Relaxed structures from a DFT study of B at the coincidence interface of Rh(111) with Ti-terminated TiN(111)

They can include metastable forms and reference structures, such as a clean host or a free molecule. Learned potentials proposed many of the starting structures, and made any amorphous part.

A slab (BN39Rh95Ti52, net moment 11.1 μB), relaxed in r2SCAN with the first 42 atoms held:
187
Lattice="10.7495 0 0 -5.3747 9.3093 0 0 0 33.36" pbc="T T F"
N -0.822 3.368 12.535
N 2.042 4.051 12.544
N -2.903 5.515 12.544
N -0.008 6.21 12.513
N 2.861 6.926 12.535
N -2.062 8.337 12.535
N 0.837 9.066 12.544
N 9.095 0.505 12.559
N 1.25 1.18 12.559
N 4.157 1.887 12.59
N 7.029 2.67 12.59
N 4.915 4.766 12.59
N 5.756 7.637 12.559
Ti 10.742 0.004 13.714
Ti 2.906 0.68 13.732
Ti 5.868 1.401 13.734
Ti 8.7 2.19 13.732
Ti 0.792 2.842 13.739
Ti 3.639 3.526 13.734
Ti 6.594 4.394 13.734
Ti -1.244 5.057 13.727
Ti 1.609 5.716 13.727
Ti 4.495 6.453 13.732
Ti -3.324 7.202 13.739
Ti -0.388 7.858 13.727
Ti 2.509 8.586 13.739
Rh -0.04 1.537 15.825
Rh -0.008 6.21 15.833
Rh 4.056 8.519 15.825
Rh -4.039 8.576 15.825
Rh 8.003 1.464 15.874
Rh 2.625 1.646 15.874
Rh -1.332 3.81 15.857
Rh 1.386 3.95 15.861
Rh -2.662 6.133 15.861
Rh 5.472 6.212 15.874
Rh 2.733 6.264 15.857
Rh 1.253 8.548 15.861
Rh -1.425 8.557 15.857
Rh 5.28 1.582 15.988
Rh 6.731 3.795 15.988
Rh 4.089 3.945 15.988
Ti 10.741 0.005 6.501
Ti 2.886 0.721 6.504
Ti 5.779 1.438 6.508
Ti 8.673 2.152 6.504
Ti 0.819 2.868 6.503
Ti 3.713 3.585 6.508
Ti 6.606 4.3 6.508
Ti -1.249 5.016 6.503
Ti 1.647 5.734 6.504
Ti 4.54 6.449 6.504
Ti -3.317 7.165 6.503
Ti -0.423 7.883 6.503
Ti 2.472 8.599 6.503
N 4.54 0.244 7.633
N 7.434 0.962 7.633
N -0.42 1.676 7.63
N 2.475 2.39 7.633
N 5.367 3.107 7.637
N 8.26 3.824 7.633
N 0.407 4.538 7.63
N 3.3 5.255 7.633
N 6.191 5.971 7.633
N -1.664 6.688 7.63
N 1.233 7.406 7.63
N 4.125 8.121 7.63
N -3.729 8.835 7.63
Ti 9.088 0.485 8.842
Ti 1.235 1.196 8.842
Ti -0.837 3.348 8.843
Ti 2.059 4.058 8.843
Ti -2.905 5.497 8.843
Ti -0.008 6.21 8.838
Ti 2.886 6.924 8.843
Ti 5.778 7.642 8.842
Ti -2.073 8.36 8.843
Ti 0.823 9.077 8.843
Ti 4.13 1.913 8.851
Ti 7.02 2.633 8.851
Ti 4.951 4.776 8.851
N 10.742 0.004 10.096
N 2.889 0.716 10.098
N 5.783 1.44 10.106
N 8.677 2.158 10.098
N 0.825 2.866 10.093
N 3.715 3.581 10.106
N 6.603 4.301 10.106
N -1.249 5.017 10.089
N 1.646 5.733 10.089
N 4.534 6.449 10.098
N -3.321 7.162 10.093
N -0.421 7.882 10.089
N 2.472 8.604 10.093
Ti -0.411 1.68 11.343
Ti 4.117 8.126 11.343
Ti -3.729 8.825 11.343
Ti 4.551 0.238 11.36
Ti 7.446 0.971 11.36
Ti 2.477 2.375 11.359
Ti 5.367 3.107 11.387
Ti 8.26 3.836 11.36
Ti 0.413 4.539 11.352
Ti 3.289 5.249 11.361
Ti 6.177 5.977 11.359
Ti -1.665 6.681 11.351
Ti 1.229 7.411 11.352
Rh 1.328 0.795 18.113
Rh 6.673 0.759 18.147
Rh 9.39 0.765 18.112
Rh 0.009 3.121 18.119
Rh 2.682 3.152 18.148
Rh -1.329 5.418 18.136
Rh 6.751 5.412 18.148
Rh -2.689 7.741 18.118
Rh -0.033 7.752 18.137
Rh 2.661 7.769 18.118
Rh 5.386 7.762 18.114
Rh 3.983 0.774 18.154
Rh 5.368 3.108 18.191
Rh 8.081 3.075 18.153
Rh 1.34 5.462 18.15
Rh 4.04 5.473 18.155
Rh 2.666 0 20.319
Rh 5.348 0.004 20.33
Rh 8.052 0.008 20.317
Rh 10.744 0.004 20.308
Rh -1.34 2.319 20.319
Rh 1.341 2.33 20.32
Rh 4.019 2.332 20.34
Rh 6.712 2.324 20.343
Rh 8.065 4.644 20.33
Rh 0.007 4.656 20.321
Rh 2.696 4.671 20.343
Rh 5.38 4.663 20.34
Rh -1.358 6.979 20.32
Rh 1.336 6.993 20.321
Rh 4.03 7.004 20.322
Rh 6.712 6.983 20.317
Rh -0.009 1.556 22.532
Rh 2.678 1.552 22.526
Rh 5.373 1.555 22.536
Rh 8.062 1.554 22.52
Rh -1.329 3.883 22.502
Rh 1.34 3.882 22.53
Rh 4.024 3.887 22.524
Rh 6.717 3.879 22.535
Rh -2.691 6.207 22.521
Rh -0.008 6.212 22.525
Rh 2.684 6.216 22.532
Rh 5.371 6.217 22.526
Rh -4.038 8.537 22.523
Rh -1.35 8.537 22.522
Rh 1.344 8.524 22.501
Rh 4.022 8.545 22.532
Rh 1.328 0.781 24.713
Rh 4.017 0.785 24.709
Rh 6.668 0.79 24.728
Rh 9.398 0.782 24.715
Rh -0.004 3.11 24.705
Rh 2.687 3.11 24.695
Rh 5.367 3.108 24.743
Rh 8.026 3.14 24.727
Rh -1.351 5.426 24.695
Rh 1.338 5.436 24.705
Rh 4.026 5.43 24.696
Rh 6.705 5.439 24.709
Rh -2.696 7.762 24.697
Rh -0.002 7.767 24.694
Rh 2.677 7.762 24.705
Rh 5.361 7.771 24.712
B 7.627 1.807 26.24
Rh 4.012 2.327 26.849
Rh 5.367 4.676 26.848
Rh 2.681 0 26.866
Rh 1.381 2.325 26.86
Rh -1.29 2.369 26.939
Rh -2.677 4.709 26.861
Rh -0.002 4.658 26.855
Rh 2.692 4.656 26.856
Rh -4.035 6.99 26.866
Rh -1.346 6.985 26.857
Rh 1.34 6.987 26.855
Rh 4.051 6.957 26.86
Rh 2.679 9.249 26.94
Rh -5.368 9.307 26.877
Rh -0.041 9.277 26.86
